Relaxed surfaces of Ru3Ti4 (R-3)

Miller indices refer to the conventional cell with roughly a = 11.6 Å, c = 5.4 Å. A slab's termination, or an adsorbate's site, needn't be the most stable one. Unless it was free, the lattice is the bulk crystal's, which may come from another functional.

A (11-20) slab (24 Ru and 32 Ti atoms), relaxed in r2SCAN with the first 20 atoms held:
56
Lattice="6.9079 0 0 2.7579 10.3192 0 0 0 26.2646" pbc="T T F"
Ru 2.075 2.202 11.486
Ti 2.733 4.796 11.452
Ru 3.454 7.362 11.486
Ti 4.112 9.955 11.452
Ru 6.209 1.1 12.308
Ti 6.943 3.674 12.295
Ru 7.588 6.259 12.308
Ti 8.322 8.834 12.295
Ti 3.457 0.002 13.132
Ti 4.146 2.582 13.132
Ti 4.836 5.162 13.132
Ti 5.525 7.741 13.132
Ti 1.349 1.489 13.969
Ru 2.084 4.064 13.956
Ti 2.728 6.649 13.969
Ru 3.463 9.224 13.956
Ti 5.559 0.368 14.812
Ru 6.217 2.962 14.779
Ti 6.938 5.527 14.812
Ru 7.596 8.121 14.779
Ti 6.908 0.185 7.629
Ti 8.288 5.344 7.629
Ti 5.436 4.007 8.252
Ti 6.816 9.166 8.252
Ru 4.868 1.403 8.361
Ru 6.247 6.562 8.361
Ti 2.742 2.86 8.982
Ti 4.121 8.02 8.982
Ru 1.991 0.301 9.062
Ru 3.37 5.461 9.062
Ti 6.915 1.893 9.826
Ru 7.599 4.392 9.807
Ti 8.294 7.053 9.826
Ru 8.978 9.552 9.807
Ti 4.159 0.743 10.611
Ru 4.831 3.336 10.642
Ti 5.538 5.903 10.611
Ru 6.21 8.496 10.642
Ru 3.462 1.827 15.622
Ru 4.841 6.987 15.622
Ti 4.133 4.42 15.654
Ti 5.512 9.58 15.653
Ti 1.378 3.27 16.439
Ti 2.757 8.43 16.439
Ru 0.694 0.771 16.457
Ru 2.073 5.931 16.457
Ru 6.301 4.863 17.203
Ru 7.68 10.022 17.203
Ti 5.55 2.303 17.282
Ti 6.929 7.463 17.282
Ru 3.424 3.761 17.904
Ru 4.803 8.92 17.904
Ti 2.856 1.156 18.013
Ti 4.235 6.316 18.013
Ti 1.384 4.979 18.635
Ti 2.763 10.138 18.635

A (11-20) slab (24 Ru and 32 Ti atoms), relaxed in r2SCAN:
56
Lattice="6.9079 0 0 2.7579 10.3192 0 0 0 25.5174" pbc="T T F"
Ti 1.499 3.381 7.4
Ti 2.878 8.54 7.4
Ru 0.615 0.898 7.796
Ru 1.994 6.057 7.796
Ti 5.369 2.294 8.151
Ti 6.748 7.454 8.151
Ru 6.263 4.686 8.419
Ru 7.642 9.846 8.419
Ti 2.848 1.022 8.971
Ti 4.227 6.181 8.971
Ru 3.396 3.626 9.087
Ru 4.775 8.786 9.087
Ti 0.707 2.566 9.696
Ti 2.086 7.726 9.696
Ti 6.906 0.015 9.922
Ti 8.284 5.175 9.922
Ru 4.853 1.516 10.711
Ti 5.498 4.066 10.705
Ru 6.232 6.676 10.711
Ti 6.877 9.226 10.705
Ru 2.09 0.402 11.52
Ti 2.795 2.944 11.536
Ru 3.469 5.561 11.52
Ti 4.174 8.104 11.536
Ru 7.604 4.4 12.338
Ru 8.983 9.56 12.338
Ti 6.909 1.852 12.362
Ti 8.288 7.011 12.362
Ti 4.156 0.738 13.155
Ru 4.839 3.349 13.18
Ti 5.535 5.898 13.155
Ru 6.218 8.509 13.18
Ru 2.067 2.188 13.997
Ti 2.741 4.806 13.981
Ru 3.446 7.348 13.997
Ti 4.12 9.965 13.981
Ru 6.212 1.074 14.807
Ti 6.946 3.683 14.812
Ru 7.591 6.233 14.807
Ti 8.325 8.843 14.812
Ti 4.159 2.575 15.595
Ti 5.538 7.734 15.595
Ti 3.45 0.024 15.821
Ti 4.829 5.184 15.821
Ru 2.14 4.123 16.431
Ru 3.519 9.283 16.431
Ti 1.309 1.568 16.546
Ti 2.688 6.728 16.546
Ru 6.181 3.063 17.098
Ru 7.56 8.223 17.098
Ti 5.695 0.296 17.366
Ti 7.074 5.455 17.366
Ru 3.541 1.692 17.721
Ru 4.92 6.852 17.721
Ti 4.037 4.369 18.117
Ti 5.416 9.529 18.117

A (10-11) slab (24 Ru and 32 Ti atoms, net moment 2.4 μB), relaxed in r2SCAN with the first 30 atoms held:
56
Lattice="6.9085 0 0 -2.7615 6.3319 0 0 0 33.1942" pbc="T T F"
Ti 2.768 5.757 11.71
Ti 2.065 3.157 12.061
Ti 1.363 0.558 12.412
Ru 4.819 4.358 12.728
Ti 4.164 1.774 13.078
Ru 0.686 5.558 13.4
Ti -0.046 2.999 13.761
Ru 6.208 0.439 14.093
Ti 2.754 4.21 14.417
Ru 2.062 1.649 14.741
Ti -1.355 5.42 15.073
Ru 4.822 2.862 15.434
Ti 4.105 0.314 15.756
Ru 0.689 4.062 16.106
Ti -0.002 1.53 16.422
Ti 3.442 5.262 16.773
Ti 2.74 2.662 17.124
Ru 2.049 0.131 17.44
Ti -1.367 3.879 17.789
Ru 4.824 1.331 18.111
Ti 1.331 5.104 18.472
Ru 0.676 2.544 18.804
Ti 4.131 6.315 19.128
Ru 3.439 3.754 19.453
Ti 2.784 1.193 19.784
Ru -0.709 4.967 20.146
Ti 5.482 2.419 20.467
Ru 2.066 6.167 20.817
Ti 1.375 3.635 21.133
Ti 0.672 1.035 21.484
Ti 1.374 3.478 7.297
Ti 4.214 4.645 7.805
Ru 3.413 2.354 8.187
Ti 0.056 6.138 8.421
Ru -0.625 3.559 8.755
Ti 5.521 0.975 8.963
Ru 2.077 4.719 9.325
Ti 1.331 2.04 9.679
Ru -2.093 5.873 9.993
Ti 4.167 3.298 10.388
Ru 3.454 0.734 10.703
Ti -0.029 4.537 11.05
Ru -0.7 1.935 11.377
Ti 4.119 4.758 21.843
Ru 3.425 2.258 22.154
Ti 0.011 5.995 22.514
Ru -0.695 3.456 22.808
Ti 5.47 0.909 23.15
Ru 2.055 4.618 23.534
Ti 1.361 2.06 23.998
Ru -2.132 5.803 24.146
Ti 4.132 3.195 24.516
Ru 3.485 0.598 24.742
Ti -0.099 4.495 25.114
Ru -0.773 2.027 25.281
Ti 2.747 5.757 25.619

A (02-21) slab (36 Ru and 48 Ti atoms), relaxed in r2SCAN:
84
Lattice="9.7585 0 0 -0.0036 11.5587 0 0 0 25.6628" pbc="T T F"
Ti 0.99 9.307 7.386
Ti 7.779 8.447 7.768
Ti 2.946 2.569 7.862
Ru 3.866 5.074 8.104
Ru 8.824 10.688 8.071
Ti 9.698 1.611 8.228
Ti 4.782 7.46 8.205
Ti 6.798 0.838 8.576
Ru 1.004 4.04 8.586
Ti 1.953 6.538 8.585
Ru 5.84 9.854 8.579
Ru 7.829 3.214 9.036
Ru 2.832 9.034 8.987
Ti 8.726 5.681 9.104
Ti 3.815 11.455 9.09
Ru 9.729 8.234 9.409
Ru 4.819 2.422 9.454
Ti 5.856 4.929 9.564
Ti 0.97 10.781 9.747
Ru 6.828 7.381 9.906
Ru 1.952 1.629 9.962
Ti 2.966 4.147 10.255
Ti 7.821 9.893 10.258
Ru 8.764 0.827 10.509
Ru 3.899 6.619 10.495
Ti 4.86 9.035 10.744
Ti 9.738 3.266 10.756
Ti 5.826 0.029 10.947
Ti 0.936 5.802 10.968
Ti 6.827 2.549 11.229
Ti 1.938 8.297 11.274
Ru 7.811 4.978 11.5
Ru 2.938 10.745 11.518
Ti 3.876 1.682 11.786
Ti 8.737 7.446 11.801
Ru 4.889 4.157 12.057
Ru 9.75 9.914 12.078
Ti 0.984 0.832 12.321
Ti 5.863 6.591 12.258
Ru 1.934 3.309 12.571
Ru 6.807 9.078 12.558
Ti 7.789 0 12.832
Ti 2.908 5.779 12.832
Ru 8.768 2.481 13.105
Ru 3.882 8.249 13.092
Ti 4.832 10.726 13.343
Ti 9.712 4.967 13.405
Ru 5.825 1.644 13.585
Ru 0.927 7.401 13.607
Ti 6.838 4.113 13.863
Ti 1.941 9.876 13.877
Ru 2.879 0.813 14.145
Ru 7.764 6.58 14.163
Ti 3.878 3.262 14.389
Ti 8.747 9.009 14.434
Ti 4.88 5.756 14.695
Ti 9.748 11.529 14.716
Ti 0.956 2.523 14.919
Ti 5.837 8.293 14.907
Ru 1.918 4.939 15.168
Ru 6.811 10.731 15.154
Ti 7.754 1.665 15.405
Ti 2.851 7.412 15.408
Ru 3.864 9.929 15.701
Ru 8.747 4.177 15.758
Ti 4.847 0.777 15.916
Ti 9.719 6.629 16.099
Ru 0.997 9.136 16.209
Ru 5.846 3.325 16.255
Ti 2.002 0.103 16.573
Ti 6.849 5.877 16.559
Ru 7.746 8.344 16.628
Ru 2.984 2.525 16.676
Ru 9.735 1.704 17.084
Ti 3.863 5.02 17.079
Ru 4.812 7.518 17.077
Ti 8.777 10.721 17.088
Ti 5.877 9.947 17.435
Ti 1.034 4.098 17.459
Ru 6.751 0.87 17.592
Ru 1.95 6.484 17.559
Ti 2.87 8.989 17.801
Ti 7.796 3.111 17.895
Ti 4.826 2.251 18.277

A (3-1-21) slab (24 Ru and 32 Ti atoms, net moment 3.1 μB), relaxed in r2SCAN with the first 20 atoms held:
56
Lattice="6.9085 0 0 1.3931 9.6586 0 0 0 26.835" pbc="T T F"
Ru 4.839 2.27 11.321
Ti 2.737 0.62 11.565
Ru 2.074 8.596 11.756
Ti 6.917 6.916 11.983
Ru 4.852 5.236 12.21
Ti 2.796 3.553 12.401
Ru 0.693 1.903 12.644
Ti 5.538 0.238 12.898
Ru 4.849 8.205 13.075
Ti 2.808 6.542 13.308
Ti 7.606 4.849 13.527
Ti 5.494 3.156 13.747
Ru 3.454 1.494 13.98
Ti 2.765 9.46 14.157
Ru 7.609 7.795 14.41
Ti 5.507 6.145 14.654
Ru 3.45 4.462 14.845
Ti 1.386 2.782 15.071
Ru 6.229 1.102 15.298
Ti 5.566 9.078 15.489
Ti 5.435 5.027 7.417
Ti 1.337 1.73 7.779
Ti 5.449 8.124 8.001
Ru 6.156 0.18 8.131
Ru 3.576 6.375 8.381
Ti 1.492 4.804 8.527
Ru 6.299 3.162 8.742
Ti 4.209 1.518 8.855
Ru 3.536 9.449 9.144
Ti 1.461 7.694 9.176
Ru 6.28 6.04 9.51
Ti 4.142 4.344 9.788
Ru 2.078 2.677 9.966
Ti 6.917 1.002 10.261
Ti 6.216 8.955 10.376
Ti 4.101 7.278 10.652
Ru 2.069 5.619 10.884
Ti 6.902 3.947 11.08
Ru 3.486 7.424 15.734
Ti 1.413 5.756 15.99
Ru 6.234 4.095 16.149
Ti 4.204 2.44 16.399
Ti 2.1 0.727 16.679
Ti 1.376 8.68 16.783
Ru 6.19 7.003 17.084
Ti 4.115 5.307 17.377
Ru 2.03 3.606 17.492
Ti 6.843 1.997 17.791
Ru 4.76 0.25 17.902
Ru 1.947 6.606 18.25
Ti 4.06 8.186 18.175
Ti 6.934 4.89 18.511
Ru 4.886 3.274 18.591
Ru 2.136 9.569 18.914
Ti 2.807 1.615 19.01
Ti 6.946 7.958 19.239

A (4-3-11) slab (36 Ru and 48 Ti atoms, net moment 4.9 μB), relaxed in r2SCAN with the first 35 atoms held:
84
Lattice="7.5691 0 0 1.2455 11.0552 0 0 0 29.266" pbc="T T F"
Ru 6.286 5.732 11.565
Ti 3.754 1.312 11.733
Ru 2.509 7.878 11.916
Ti 7.566 3.45 12.064
Ti 6.288 10.041 12.276
Ti 3.765 5.576 12.487
Ru 1.253 1.148 12.635
Ti 7.577 7.714 12.818
Ru 5.045 3.294 12.987
Ti 3.728 9.902 13.173
Ru 1.241 5.434 13.334
Ti 6.3 0.994 13.507
Ru 5.036 7.608 13.681
Ti 2.549 3.14 13.842
Ru 1.232 9.748 14.027
Ti 6.269 5.329 14.196
Ru 3.779 0.839 14.379
Ti 2.512 7.466 14.527
Ti 7.558 3.002 14.739
Ti 6.281 9.592 14.95
Ru 3.768 5.164 15.098
Ti 1.278 0.675 15.281
Ru 7.561 7.31 15.45
Ti 4.998 2.863 15.636
Ru 3.757 9.45 15.797
Ti 1.247 5.01 15.97
Ru 6.306 0.569 16.144
Ti 5.064 7.156 16.305
Ru 2.502 2.709 16.49
Ti 1.216 9.345 16.659
Ru 6.294 4.855 16.842
Ti 3.782 0.427 16.99
Ti 2.504 7.018 17.202
Ti 7.551 2.553 17.413
Ru 6.284 9.181 17.561
Ti 1.191 1.836 7.296
Ti 7.574 8.71 7.759
Ru 4.846 4.341 8.042
Ti 3.871 10.619 8.041
Ti 6.162 1.847 8.35
Ru 1.402 6.341 8.313
Ru 5.079 8.355 8.592
Ti 2.411 3.835 8.659
Ru 1.255 10.61 8.829
Ti 6.513 6.103 8.947
Ru 3.702 1.642 9.141
Ti 2.457 8.415 9.316
Ru 7.55 3.77 9.447
Ti 3.794 6.044 9.353
Ti 6.294 10.481 9.602
Ti 1.209 1.517 9.977
Ru 7.573 8.193 10.188
Ti 5.024 3.729 10.349
Ru 3.779 10.32 10.539
Ti 1.281 5.877 10.707
Ru 6.265 1.433 10.851
Ti 5.03 7.999 11.028
Ru 2.506 3.589 11.22
Ti 1.265 10.191 11.419
Ti 3.803 4.689 17.727
Ru 1.255 0.266 17.933
Ti 7.528 6.87 18.062
Ru 5.038 2.415 18.283
Ti 3.775 9.062 18.472
Ru 1.258 4.564 18.625
Ti 6.261 0.137 18.774
Ru 5.022 6.722 18.95
Ti 2.524 2.29 19.129
Ru 1.239 8.885 19.296
Ti 6.333 4.478 19.515
Ti 2.535 6.566 19.885
Ru 7.55 2.224 19.98
Ti 3.787 0.016 20.146
Ti 6.33 8.656 20.176
Ru 3.8 4.352 20.29
Ti 2.304 10.964 20.522
Ru 7.557 6.474 20.586
Ti 5.189 2.307 20.898
Ru 3.748 8.657 20.901
Ti 1.241 4.179 21.104
Ru 7.363 10.752 21.149
Ru 2.688 1.7 21.42
Ti 5.044 6.287 21.411
Ti 1.256 8.359 21.697

A (13-41) slab (36 Ru and 48 Ti atoms, net moment 1.4 μB), relaxed in r2SCAN with the first 36 atoms held:
84
Lattice="7.5691 0 0 1.2467 11.0523 0 0 0 29.3041" pbc="T T F"
Ti 2.483 5.765 11.575
Ru 6.307 2.313 11.744
Ti 3.782 9.884 11.897
Ru 7.555 6.457 12.1
Ti 3.785 3.021 12.277
Ru 1.262 10.636 12.454
Ti 5.035 7.209 12.657
Ru 1.263 3.728 12.81
Ti 5.087 0.276 12.979
Ru 2.511 7.899 13.168
Ti 6.332 4.457 13.366
Ti 2.527 1.013 13.509
Ti 7.539 8.62 13.652
Ru 3.791 5.178 13.85
Ti 7.537 1.749 14.039
Ru 5.038 9.35 14.208
Ti 1.266 5.868 14.361
Ru 5.04 2.441 14.563
Ti 2.517 10.057 14.741
Ru 6.315 6.62 14.918
Ti 2.52 3.193 15.121
Ru 7.564 10.764 15.274
Ti 3.819 7.313 15.443
Ru 7.565 3.884 15.631
Ti 3.816 0.442 15.829
Ti 1.259 8.049 15.972
Ti 5.024 4.604 16.116
Ru 1.275 1.162 16.314
Ti 6.268 8.786 16.502
Ru 2.523 5.334 16.671
Ti 6.32 1.853 16.824
Ru 3.771 9.478 17.027
Ti 7.57 6.041 17.204
Ru 3.8 2.604 17.382
Ti 1.251 10.23 17.584
Ru 5.049 6.748 17.737
Ti 0.086 0.144 7.49
Ru 5.035 7.591 7.795
Ti 1.163 4.199 7.896
Ru 5.158 0.572 8.094
Ti 2.64 8.288 8.121
Ti 7.521 8.939 8.262
Ti 2.609 1.412 8.499
Ru 6.368 4.904 8.495
Ti 3.816 5.596 8.734
Ru 7.667 2.154 8.953
Ti 5.023 9.771 9.108
Ru 1.346 6.371 9.278
Ti 5.117 2.82 9.35
Ru 2.502 10.471 9.593
Ti 6.328 7.05 9.826
Ru 2.519 3.604 9.929
Ti 6.285 0.133 10.171
Ru 3.781 7.755 10.383
Ti 7.588 4.319 10.55
Ru 3.755 0.867 10.701
Ti 1.256 8.478 10.868
Ti 5.014 5.01 11.022
Ti 1.227 1.592 11.203
Ru 6.314 9.193 11.382
Ti 1.303 3.285 17.914
Ru 6.281 10.913 18.093
Ti 2.552 7.473 18.296
Ti 6.334 4.054 18.462
Ti 2.532 0.57 18.63
Ru 7.593 8.188 18.778
Ti 3.767 4.755 18.936
Ru 7.562 1.315 19.098
Ti 5.032 8.891 19.306
Ru 1.255 5.471 19.552
Ti 5.002 1.994 19.663
Ru 2.49 9.685 19.861
Ti 6.256 6.251 20.119
Ru 2.435 2.693 20.205
Ti 7.554 10.308 20.338
Ru 3.653 6.876 20.511
Ti 7.527 3.471 20.748
Ru 5.017 4.154 20.977
Ti 1.341 7.724 21.01
Ti 5.015 11.01 21.187
Ti 1.069 0.784 21.317
Ru 6.213 8.477 21.345
Ti 2.611 4.903 21.565
Ru 6.267 1.428 21.66
